Relaxed structures: amorphous SiO2/HfO2 with an oxide layer of 75% Bi and 25% Th

Each slab has the added oxide between SiO2 below and HfO2 above. Learned potentials melted, quenched and relaxed it. DFT then relaxed only its middle, for up to 12 steps.

A slab (Bi6Hf24O109Si24Th2), relaxed in r2SCAN:
165
Lattice="10.5 0 0 0 10.5 0 0 0 30" pbc="T T F"
O 3.967 4.629 5.267
O 3.258 1.998 5.503
O 1.226 3.705 5.559
O 4.621 7.228 5.6
Si 2.859 3.557 5.862
O 6.643 5.344 5.93
Si 5.016 5.669 6.014
O 9.648 1.973 6.331
O 9.304 4.615 6.31
O 6.356 9.007 6.265
O 3.869 9.921 6.319
O 8.404 7.239 6.368
Si 10.417 3.417 6.541
Si 4.815 8.59 6.534
O 8.76 9.915 6.492
Si 3.644 0.997 6.749
Si 8.084 5.656 6.695
Si 7.81 8.662 6.897
Si 8.967 0.831 7.279
O 5.014 1.647 7.338
O 2.965 3.715 7.474
O 4.716 5.544 7.592
O 7.546 1.38 7.838
O 2.458 1.23 7.891
O 0.539 3.223 8.06
O 4.599 8.04 8.063
O 2.336 6.853 8.248
O 8.011 5.58 8.323
Si 2.073 2.758 8.426
Si 6.07 1.26 8.485
Si 3.93 6.607 8.49
O 7.625 8.585 8.53
O 9.85 0.458 8.574
O 5.637 10.237 8.853
O 10.43 6.488 9.047
O 0.984 8.976 9.139
Si 1.232 7.393 9.295
Si 8.992 5.951 9.571
O 6.103 2.226 9.78
Si 10.443 10.052 9.759
O 2.59 2.717 9.951
O 4.124 6.237 10.056
Si 7.824 8.61 10.115
Si 5.049 9.763 10.317
O 8.13 7.041 10.47
O 9.156 9.407 10.519
O 9.377 4.839 10.661
O 4.216 0.577 10.842
O 1.791 7.202 10.791
O 4.023 8.631 10.847
O 0.795 0.29 10.889
O 6.506 9.173 10.902
Si 3.401 1.965 11.168
O 6.68 4.379 11.221
Si 3.364 7.166 11.183
O 10.485 2.642 11.348
Si 6.13 2.865 11.308
O 4.523 2.975 11.731
Si 10.171 4.114 11.908
Si 0.708 1.386 12.08
O 2.303 1.735 12.345
O 6.9 1.944 12.38
O 1.012 4.867 12.359
Bi 7.558 5.61 12.607
O 3.449 6.691 12.699
O 9.026 4.017 13.09
O 10.421 1.023 13.404
Bi 2.686 4.919 13.652
Bi 5.57 9.813 13.675
O 5.868 5.447 13.802
O 7.914 9.906 14.017
Th 8.347 1.721 14.207
O 6.225 7.996 14.804
O 3.81 9.86 14.955
Si 5.718 6.448 15.078
O 6.156 0.677 15.172
O 1.234 5.307 15.274
O 4.149 6.326 15.466
Bi 1.756 9.814 15.498
O 10.358 2.944 15.884
O 7.718 3.355 15.911
Hf 7.633 9.414 15.995
O 6.798 5.942 16.176
O 8.752 0.622 16.278
Si 0.26 4.454 16.311
O 2.321 0.894 16.614
Si 7.751 4.761 16.733
O 9.34 5.236 16.678
Th 4.553 0.802 16.884
O 8.994 8.398 16.919
O 5.048 2.938 16.953
Bi 2.79 6.313 17.14
O 2.152 8.469 17.132
O 6.107 9.394 17.337
Bi 9.102 2.214 17.615
O 1.156 4.403 17.691
O 7.273 4.476 18.278
O 6.8 1.681 18.648
O 0.626 1.985 18.821
Hf 5.569 3.349 18.817
O 3.805 4.622 18.753
O 0.512 7.139 18.903
O 7.342 7.191 18.927
O 3.941 7.284 18.868
Hf 9.192 8.283 18.876
O 3.921 9.82 18.893
O 3.795 2.005 18.958
Hf 2.178 3.295 19.121
Hf 5.781 8.642 19.24
Hf 2.092 8.677 19.275
O 0.171 9.691 19.259
O 7.84 9.669 19.5
O 9.202 4.818 20.283
Hf 0.479 0.832 20.431
Hf 7.247 0.849 20.428
O 5.719 4.806 20.409
Hf 7.469 5.834 20.379
Hf 3.955 5.929 20.42
Hf 3.915 0.683 20.491
O 1.989 4.794 20.472
Hf 0.302 5.935 20.497
O 2.172 10.105 20.706
O 5.636 10.05 20.689
O 9.114 1.626 20.817
O 2.127 2.125 20.912
O 5.582 2.12 20.893
O 5.579 7.31 20.894
O 9.163 7.342 20.877
O 2.219 7.359 20.879
O 0.379 0.907 22.555
O 3.883 0.908 22.56
O 7.38 0.91 22.558
O 0.381 6.157 22.555
O 3.883 6.158 22.558
O 7.376 6.158 22.56
O 7.379 8.686 22.75
O 0.383 3.433 22.75
O 3.884 3.435 22.751
O 7.377 3.436 22.752
O 0.381 8.685 22.75
O 3.883 8.684 22.751
Hf 2.133 2.319 23.038
Hf 5.63 2.318 23.042
Hf 9.13 2.319 23.04
Hf 2.131 7.57 23.037
Hf 5.631 7.568 23.041
Hf 9.13 7.57 23.039
Hf 0.382 4.905 24.139
Hf 3.883 4.904 24.142
Hf 7.38 4.904 24.144
Hf 0.382 10.157 24.14
Hf 3.883 10.154 24.142
Hf 7.382 10.155 24.142
O 5.635 0.949 24.518
O 9.133 0.949 24.515
O 2.127 0.95 24.512
O 2.128 6.199 24.508
O 5.631 6.197 24.516
O 9.133 6.196 24.509
O 2.134 3.757 24.565
O 5.629 3.754 24.573
O 9.13 3.755 24.566
O 2.134 9.009 24.563
O 5.632 9.006 24.569
O 9.13 9.007 24.565

A slab (Bi6Hf24O109Si24Th2), relaxed in r2SCAN:
165
Lattice="10.5 0 0 0 10.5 0 0 0 30" pbc="T T F"
O 2.502 4.258 5.227
O 5.231 5.897 5.449
O 10.445 3.09 5.645
Si 3.899 4.96 5.876
O 7.493 2.953 6.071
O 7.966 6.501 6.106
Si 1.437 3.488 6.24
O 4.702 3.563 6.204
Si 9.06 3.06 6.586
Si 6.396 6.218 6.593
O 0.376 6.528 6.619
O 3.147 6.063 6.849
O 2.119 2.193 6.904
Si 6.14 3.351 6.953
Si 9.309 6.097 6.989
O 9.16 4.525 7.23
O 5.918 7.503 7.449
O 6.425 4.864 7.53
Si 1.668 5.991 7.539
O 9.197 1.808 7.619
O 1.319 4.409 7.6
O 5.834 2.175 8.023
O 5.696 10.062 8.187
O 3.481 0.656 8.269
O 9.209 6.753 8.437
Si 2.323 1.757 8.457
Si 6.169 8.598 8.608
Si 5.029 0.92 8.687
O 7.749 8.847 8.8
O 0.892 1.212 8.978
O 1.892 6.64 9.019
Si 9.854 1.72 9.101
O 2.956 2.845 9.49
Si 8.791 7.817 9.551
O 9.775 3.223 9.684
O 9.044 0.736 10.084
O 5.591 8.165 10.076
O 9.929 8.79 10.191
O 4.925 1.232 10.28
Si 1.963 6.207 10.601
Si 3.779 2.313 10.795
O 0.787 5.101 10.845
O 8.316 6.888 10.751
O 3.429 5.55 10.882
Si 10.097 4.035 11.049
Si 9.695 10.104 11.089
O 4.684 3.388 11.508
O 6.192 5.414 11.488
O 1.614 7.492 11.532
O 0.571 0.169 11.699
O 8.751 4.638 11.68
Si 5.606 8.316 11.727
O 2.709 1.633 11.77
Si 4.652 4.995 11.833
Si 7.656 5.995 11.949
O 0.242 2.826 12.009
Bi 6.909 0.95 12.064
O 5.633 9.885 12.128
Si 1.202 1.517 12.334
O 8.564 10.018 12.26
O 4.316 7.614 12.356
O 6.903 7.659 12.512
Si 1.415 7.82 13.125
O 4.348 5.051 13.401
O 10.355 8.135 13.485
O 8.046 5.939 13.626
O 2.289 9.105 13.697
O 1.22 1.523 13.938
O 1.949 6.521 13.942
O 7.144 3.488 14.143
O 6.835 0.81 14.172
Bi 3.989 6.855 14.323
Th 8.425 8.508 14.364
Bi 0.088 3.369 14.659
Si 7.55 4.928 14.825
O 9.089 1.956 14.924
Si 7.473 2.099 14.955
Bi 1.669 10.127 15.44
O 6.313 5.558 15.624
O 8.774 4.66 15.884
O 3.337 0.895 15.999
O 9.031 9.87 16.095
O 3.718 4.226 16.235
O 8.597 7.357 16.217
O 6.848 2.138 16.446
O 0.859 2.606 16.411
O 2.61 8.472 16.59
Bi 5.335 0.491 16.942
Hf 2.779 2.705 16.995
Hf 5.178 5.097 17.265
O 4.645 6.984 17.339
Hf 8.622 5.889 17.721
Bi 9.12 2.22 17.817
Si 3.59 8.117 17.798
Hf 8.927 8.932 17.834
O 4.436 1.942 18.132
O 6.963 4.717 18.23
O 9.829 4.228 18.335
O 10.1 7.206 18.339
O 7.431 7.629 18.419
O 4.285 9.527 18.352
O 2.118 3.049 18.775
O 7.662 10.249 18.823
O 4.223 4.505 18.968
O 0.024 9.535 19.142
O 3.07 7.654 19.281
O 7.526 2.377 19.413
O 10.493 1.851 19.48
Hf 0.466 3.849 20.01
O 8.464 5.884 19.977
Hf 3.805 2.357 20.102
O 1.192 5.779 20.188
Hf 0.286 7.582 20.205
Hf 7.262 4.258 20.26
O 2.518 0.74 20.364
Hf 7.204 7.439 20.407
Hf 3.786 9.618 20.356
O 5.122 0.683 20.459
Hf 7.248 0.758 20.493
Hf 0.38 0.31 20.647
Th 3.622 5.739 20.598
O 5.916 5.913 20.609
O 5.444 3.37 21.004
O 9.141 3.656 21.032
O 9.037 8.25 20.981
O 5.518 8.617 20.968
O 1.811 8.842 21.031
O 2.322 3.595 21.066
O 9.013 0.397 21.24
O 0.292 1.988 22.616
O 3.789 1.988 22.617
O 7.291 1.99 22.616
O 0.293 7.238 22.618
O 3.791 7.238 22.619
O 7.294 7.239 22.619
O 0.298 4.515 22.813
O 3.796 4.514 22.813
O 7.297 4.517 22.81
O 0.296 9.764 22.812
O 3.795 9.764 22.813
O 7.296 9.765 22.81
Hf 2.046 3.4 23.102
Hf 5.546 3.401 23.1
Hf 9.046 3.402 23.1
Hf 2.045 8.65 23.104
Hf 5.545 8.652 23.102
Hf 9.045 8.651 23.103
Hf 0.296 0.737 24.201
Hf 3.796 0.737 24.201
Hf 7.297 0.738 24.199
Hf 0.298 5.986 24.203
Hf 3.798 5.985 24.203
Hf 7.298 5.986 24.202
O 2.042 2.03 24.576
O 5.543 2.031 24.572
O 9.043 2.031 24.572
O 2.049 4.838 24.628
O 5.549 4.839 24.626
O 9.047 4.84 24.626
O 2.043 7.28 24.578
O 5.544 7.281 24.574
O 9.046 7.281 24.576
O 2.047 10.089 24.627
O 5.548 10.09 24.626
O 9.046 10.089 24.626

A slab (Bi6Hf24O109Si24Th2), relaxed in r2SCAN:
165
Lattice="10.5 0 0 0 10.5 0 0 0 29" pbc="T T F"
O 4.016 4.548 5.101
O 1.372 5.433 5.221
O 9.2 5.596 5.173
O 5.059 8.904 5.182
O 6.581 5.103 5.307
O 3.246 7.139 5.281
O 7.426 7.683 5.346
O 7.062 10.428 5.419
O 5.934 2.507 5.465
O 8.515 2.015 5.568
O 2.529 9.743 5.559
O 0.161 3.307 5.741
Si 2.9 5.617 5.688
Si 5.436 4.038 5.773
Si 7.759 6.128 5.755
Si 6.535 8.962 5.848
O 0.315 0.647 5.871
Si 0.003 4.905 5.894
Si 3.629 8.592 5.853
Si 7.073 1.446 5.999
Si 9.963 1.967 6.271
Si 1.467 10.311 6.644
O 2.956 5.472 7.314
O 5.168 4.098 7.388
O 7.894 6.068 7.367
O 0.84 8.974 7.363
O 10.377 5.223 7.493
O 3.792 8.636 7.489
O 6.391 8.9 7.487
O 7.075 1.338 7.617
O 2.117 0.875 7.718
O 5.305 6.587 7.847
O 9.82 1.981 7.891
Si 4.356 5.309 8.112
O 4.625 1.343 8.197
Si 5.158 8.145 8.23
Si 9.157 5.873 8.346
Si 10.399 8.805 8.714
O 9.635 7.369 8.788
O 9.41 10.129 8.838
Si 3.152 1.282 8.898
Si 6.1 1.431 8.886
Si 9.757 1.176 9.303
O 8.648 4.766 9.445
O 6.448 2.91 9.496
O 2.949 2.738 9.615
O 3.952 5.174 9.645
O 5.336 8.421 9.789
O 0.946 8.888 9.935
O 3.001 0.165 10.068
O 6.308 0.326 10.083
Si 7.828 3.511 10.102
O 8.804 2.195 10.213
O 0.556 0.977 10.275
Si 3.306 4.006 10.566
Si 6.4 9.286 10.692
Si 1.545 10.198 10.681
O 7.912 8.761 10.813
O 4.626 3.756 11.547
O 7.291 4.197 11.507
O 2.102 4.464 11.498
O 10.246 6.463 11.67
O 5.644 6.306 12.017
Si 5.857 4.692 12.13
O 5.754 9.041 12.207
O 1.654 9.826 12.208
Bi 0.202 4.624 12.489
Bi 8.681 7.521 12.487
O 3.494 7.737 12.876
Si 5.124 7.686 12.864
O 5.803 4.222 13.694
O 10.01 8.74 13.662
Bi 4.981 2.242 13.786
Hf 1.732 8.789 13.921
O 1.248 5.541 14.113
Bi 3.433 5.843 14.346
O 9.012 5.596 14.426
O 5.655 7.33 14.379
O 2.388 10.443 14.607
O 6.521 1.99 15.101
O 10.007 0.804 15.329
O 2.84 7.604 15.33
O 3.681 2.687 15.443
Hf 9.31 9.463 15.485
O 7.416 10.058 15.524
O 0.015 3.362 15.584
Bi 7.121 5.958 15.619
O 4.882 0.029 15.826
Si 6.379 0.64 16.022
Bi 10.478 5.413 15.952
O 0.627 8.663 15.969
Hf 3.028 0.733 16.23
O 8.335 7.645 16.226
Si 10.415 1.96 16.367
O 4.219 5.528 16.36
O 1.334 1.544 17.074
Hf 4.081 3.664 17.231
Th 4.196 7.874 17.22
O 6.593 1.276 17.522
O 9.312 1.978 17.598
O 8.74 4.749 17.597
O 6.301 6.759 17.6
O 2.618 9.743 17.618
O 9.348 9.713 17.723
O 5.96 4.077 17.898
O 3.998 1.738 17.995
O 2.388 4.207 17.962
Hf 0.776 8.623 17.968
O 6.024 9.24 18.017
Hf 7.67 3.028 18.214
O 2.042 7.103 18.186
Hf 7.803 8.179 18.22
O 9.829 7.282 18.544
Hf 6.04 0.245 19.339
O 4.29 6.801 19.254
Hf 9.419 0.596 19.412
Th 2.338 1.097 19.417
Hf 2.518 5.549 19.41
Hf 5.927 5.634 19.377
Hf 9.307 5.599 19.433
O 7.667 1.675 19.708
O 7.606 6.833 19.723
O 0.364 1.862 19.768
O 0.648 9.724 19.75
O 7.679 4.288 19.895
O 4.201 4.353 19.903
O 0.634 4.863 19.901
O 7.736 9.619 19.871
O 4.221 10.119 19.929
O 2.422 0.363 21.567
O 5.925 0.362 21.564
O 9.422 0.363 21.569
O 2.424 5.611 21.555
O 5.926 5.612 21.554
O 9.424 5.611 21.553
O 2.424 3.082 21.754
O 5.921 3.083 21.755
O 9.422 3.084 21.755
O 2.424 8.337 21.759
O 5.922 8.336 21.758
O 9.423 8.336 21.759
Hf 0.673 4.197 22.036
Hf 4.173 4.196 22.038
Hf 7.672 4.198 22.037
Hf 4.174 9.449 22.049
Hf 7.673 9.45 22.05
Hf 0.673 9.451 22.051
Hf 2.423 1.614 23.149
Hf 5.922 1.611 23.148
Hf 2.423 6.859 23.141
Hf 5.922 6.859 23.141
Hf 9.422 6.857 23.141
Hf 9.421 1.615 23.15
O 0.674 0.317 23.526
O 4.177 0.315 23.523
O 7.671 0.316 23.525
O 0.672 5.563 23.511
O 4.174 5.562 23.511
O 7.675 5.564 23.511
O 0.673 2.759 23.566
O 4.171 2.757 23.569
O 7.671 2.759 23.567
O 0.673 8.003 23.57
O 4.171 8.003 23.571
O 7.671 8.004 23.57

A slab (Bi6Hf24O109Si24Th2), relaxed in r2SCAN:
165
Lattice="10.5 0 0 0 10.5 0 0 0 30" pbc="T T F"
O 4.233 2.712 5.423
O 6.726 3.791 5.353
O 1.91 1.123 5.812
O 9.252 4.657 5.849
Si 5.255 3.833 6.038
O 4.84 5.424 6.017
O 0.233 6.815 6.166
O 0.331 9.541 6.188
Si 3.357 1.663 6.339
Si 7.985 3.82 6.381
O 4.16 0.255 6.567
O 8.543 8.26 6.641
O 8.288 2.269 6.699
Si 10.364 5.351 6.804
Si 10.164 8.204 6.801
Si 1.011 0.326 6.914
O 1.026 4.237 6.947
O 6.202 9.382 7.041
O 4.175 7.852 7.173
Si 4.406 6.244 7.382
Si 4.647 9.438 7.42
O 10.489 1.35 7.619
O 2.946 2.609 7.62
O 5.408 3.419 7.635
Si 7.622 9.087 7.694
O 7.623 4.59 7.771
O 3.037 5.492 7.773
Si 8.918 1.454 7.938
Si 2.288 4.052 7.948
O 8.337 10.475 8.031
O 1.908 10.267 8.138
O 9.9 5.67 8.336
O 10.433 8.205 8.415
Si 6.268 4.406 8.624
O 5.475 5.844 8.591
O 4.267 9.809 8.961
O 7.386 8.302 9.08
O 8.599 2.178 9.335
Si 10.288 6.881 9.342
O 1.9 4.014 9.538
Si 2.772 10.22 9.495
O 6.598 3.713 10.049
O 1.19 6.513 10.06
O 2.695 1.162 10.245
O 9.212 7.119 10.509
Si 7.64 2.556 10.557
Si 7.816 7.941 10.579
O 2.181 9.169 10.575
Si 1.557 5.09 10.712
O 6.858 1.255 11.104
O 6.714 6.978 11.239
O 8.061 9.333 11.39
O 0.261 4.586 11.547
Si 2.24 1.593 11.738
O 8.61 3.104 11.734
O 2.775 5.275 11.758
O 0.662 2.039 11.869
Si 7.07 10.44 12.055
O 3.221 2.763 12.243
Si 2.154 9.147 12.209
O 5.624 9.729 12.201
Si 10.153 3.275 12.257
O 5.247 4.582 12.411
Si 3.689 4.273 12.636
O 2.4 0.256 12.677
O 3.453 8.319 12.71
O 0.82 8.668 12.932
Bi 6.743 5.908 12.995
Si 4.863 8.823 13.315
O 7.717 0.373 13.474
O 9.944 3.446 13.845
O 5.705 7.52 13.84
O 3.422 4.405 14.261
Bi 0.101 10.23 14.367
O 4.644 9.735 14.628
O 4.912 2.202 14.725
Bi 7.284 2.008 14.787
O 1.345 1.692 15.179
Si 4.463 3.666 15.296
O 5.834 4.531 15.473
O 1.784 9.551 15.579
Bi 0.283 3.346 15.773
Th 3.309 0.789 15.851
O 9.548 9.653 16.077
Bi 2.188 7.538 16.249
O 7.05 0.626 16.298
O 9.095 2.176 16.295
Bi 6.167 8.872 16.319
O 0.36 6.654 16.529
O 3.697 3.302 16.673
O 7.991 6.594 16.652
Hf 6.47 5.471 17.116
O 5.097 6.966 17.154
O 4.455 9.915 17.17
Hf 8.787 0.33 17.434
Hf 9.516 6.667 17.986
O 7.462 9.327 18.112
O 7.552 4.13 18.241
O 2.706 1.347 18.321
O 2.405 8.035 18.306
O 10.414 1.556 18.502
O 10.269 4.848 18.69
O 5.174 4.943 18.706
O 2.654 5.047 18.663
O 5.155 1.646 18.782
Hf 3.755 3.233 18.819
O 10.077 8.377 18.775
Hf 9.134 3.109 19.136
Hf 3.943 6.716 19.112
Hf 4.123 10.35 19.113
O 8.001 1.28 19.152
O 4.96 8.506 19.257
O 7.73 6.468 19.401
Hf 1.229 1.316 20.065
Hf 1.101 8.417 20.147
Th 7.013 8.466 20.106
Hf 6.601 4.921 20.226
Hf 1.278 5.01 20.206
O 2.479 10.1 20.218
Hf 6.475 1.751 20.296
O 2.397 3.083 20.257
O 2.508 6.775 20.522
O 10.469 3.165 20.683
O 5.173 3.344 20.664
O 7.809 3.345 20.677
O 5.396 6.574 20.722
O 0.007 6.661 20.705
O 0.021 10.215 20.733
O 5.563 10.419 20.681
O 1.206 1.484 22.361
O 6.456 1.487 22.36
O 1.204 4.974 22.362
O 6.455 4.977 22.362
O 1.202 8.475 22.358
O 6.452 8.48 22.357
O 9.175 8.478 22.549
O 3.928 1.477 22.561
O 9.177 1.478 22.555
O 3.926 4.975 22.561
O 9.176 4.977 22.558
O 3.923 8.473 22.555
Hf 5.043 3.227 22.848
Hf 10.292 3.228 22.845
Hf 5.038 6.725 22.844
Hf 10.289 6.727 22.841
Hf 5.037 10.225 22.842
Hf 10.29 10.228 22.84
Hf 2.454 1.474 23.948
Hf 7.704 1.476 23.945
Hf 2.452 4.972 23.95
Hf 7.704 4.977 23.947
Hf 2.451 8.471 23.945
Hf 7.703 8.477 23.941
O 1.159 3.227 24.323
O 6.41 3.23 24.324
O 1.155 6.724 24.317
O 6.407 6.731 24.315
O 1.155 10.228 24.314
O 6.407 10.231 24.314
O 3.602 3.223 24.374
O 8.851 3.225 24.368
O 3.597 6.724 24.372
O 8.848 6.73 24.366
O 3.596 10.219 24.368
O 8.848 10.225 24.366

A slab (Bi6Hf24O109Si24Th2), relaxed in r2SCAN:
165
Lattice="10.5 0 0 0 10.5 0 0 0 30" pbc="T T F"
O 2.177 1.953 5.099
O 4.917 3.121 5.361
O 10.025 1.533 5.517
O 7.594 2.522 5.614
O 1.139 9.95 5.619
O 7.888 10.375 5.746
Si 1.027 1.058 5.878
Si 3.613 2.255 5.872
O 4.228 0.771 6.046
O 7.317 7.693 6.144
Si 8.544 1.323 6.162
Si 6.32 3.353 6.198
O 6.665 4.953 6.206
O 0.892 7.412 6.358
O 9.104 5.886 6.479
O 3.289 8.769 6.497
O 0.946 4.78 6.7
Si 1.653 8.799 6.667
Si 7.343 9.203 6.746
Si 7.544 6.204 6.786
Si 0.102 6.146 7.008
Si 4.272 9.977 7.016
O 5.803 9.532 7.138
O 3.107 3.1 7.172
O 1.308 1.248 7.483
O 6.145 2.661 7.677
Si 2.081 4.221 7.708
O 8.712 1.345 7.807
O 8.376 9.32 8.027
O 3.034 5.487 8.063
O 1.35 9.315 8.208
O 3.615 0.023 8.401
O 7.179 6.339 8.365
Si 2.012 0.276 8.595
O 10.498 6.438 8.588
Si 8.544 0.18 8.931
O 1.376 3.611 9.01
O 4.794 7.079 9.042
Si 5.624 2.969 9.226
O 5.009 4.446 9.192
Si 4 5.684 9.323
Si 6.308 6.932 9.556
O 7.206 0.287 9.863
O 4.495 2.005 9.906
O 9.764 0.395 9.975
O 6.856 8.329 10.016
O 2.046 0.873 10.093
Si 10.209 6.176 10.145
O 6.877 3.002 10.253
O 8.8 5.435 10.314
Si 1.195 3.671 10.605
O 3.374 5.856 10.782
Si 3.252 1.681 10.906
O 0.8 5.234 10.904
O 6.348 5.988 10.889
O 10.447 2.765 11.031
O 10.212 7.595 10.973
Si 6.958 9.612 10.959
O 2.528 3.094 11.341
Si 9.837 1.297 11.358
Si 7.757 5.578 11.537
Bi 2.501 7.614 11.551
Si 7.179 2.752 11.841
O 5.658 9.798 11.838
O 8.285 9.335 11.851
O 8.367 1.666 11.957
O 3.622 0.821 12.211
Si 9.246 8.089 12.243
O 7.716 4.228 12.408
O 0.163 0.512 12.471
O 8.275 6.788 12.491
O 5.933 2.366 12.746
Si 4.544 10.187 12.974
O 2.181 6.577 13.239
O 3.586 8.846 13.151
O 10.094 8.461 13.523
Hf 10.398 10.382 14.335
O 5.218 0.091 14.363
Bi 5.111 3.498 14.438
Hf 2.516 7.704 14.84
O 3.176 2.708 14.992
Bi 1.206 3.661 14.956
Bi 8.609 5.559 14.965
O 8.577 0.229 15.066
O 0.635 1.617 15.055
O 6.459 5.484 15.122
O 1.514 9.456 15.277
O 9.344 3.726 15.635
Hf 6.75 0.204 15.795
O 1.114 6.63 15.831
O 4.116 7.236 15.847
O 6.028 2.296 15.913
O 6.607 8.793 16.148
Bi 2.415 1.039 16.532
Hf 6.005 6.99 16.498
O 8.18 6.386 16.817
O 1.444 3.256 17.026
Th 9.396 2.378 17.536
Bi 0.65 7.825 17.51
O 0.55 0.746 17.744
O 7.437 0.862 17.677
O 4.401 0.918 17.777
Hf 5.636 2.582 17.993
O 7.363 3.694 18.102
O 4.152 3.827 18.16
O 2.188 6.712 18.449
O 6.167 6.676 18.462
O 9.947 4.29 18.577
Hf 8.263 5.422 18.625
O 9.69 6.951 18.849
Th 2.097 4.304 18.991
O 2.422 9.634 19.017
O 5.867 9.521 19.193
O 9.384 9.668 19.361
Hf 4.147 0.049 19.638
Hf 0.72 0.141 19.694
Hf 7.559 0.055 19.68
O 5.939 1.66 19.846
O 9.447 1.676 19.793
O 2.361 1.75 19.843
Hf 2.48 7.509 20.345
Hf 5.825 7.561 20.268
O 1.16 5.732 20.54
O 4.139 6.034 20.513
O 7.795 6.02 20.504
Hf 9.361 7.905 20.541
O 0.768 8.629 20.667
O 4.136 8.636 20.656
O 7.533 8.677 20.753
O 0.746 3.333 21.383
O 4.212 3.349 21.406
O 7.722 3.359 21.416
O 4.185 0.782 21.616
O 7.703 0.801 21.628
O 0.685 0.797 21.659
Hf 9.472 2.359 21.802
Hf 2.487 2.329 21.878
Hf 5.975 2.383 21.858
O 2.467 6.778 22.261
O 5.969 6.777 22.256
O 9.482 6.774 22.26
Hf 0.739 5.24 22.46
Hf 4.239 5.244 22.458
Hf 7.744 5.241 22.458
O 2.472 9.348 22.938
O 5.978 9.35 22.926
O 9.472 9.344 22.941
O 2.488 4.255 22.957
O 5.989 4.257 22.955
O 9.488 4.251 22.965
Hf 0.718 10.447 23.485
Hf 4.219 10.449 23.475
Hf 7.72 10.449 23.487
O 2.478 1.285 23.64
O 5.976 1.285 23.642
O 9.479 1.281 23.658
Hf 2.475 7.68 24.067
Hf 5.976 7.685 24.062
Hf 9.478 7.677 24.068
O 0.729 6.426 24.205
O 4.228 6.43 24.199
O 7.729 6.432 24.196
O 0.724 8.867 24.787
O 4.231 8.871 24.778
O 7.718 8.87 24.787
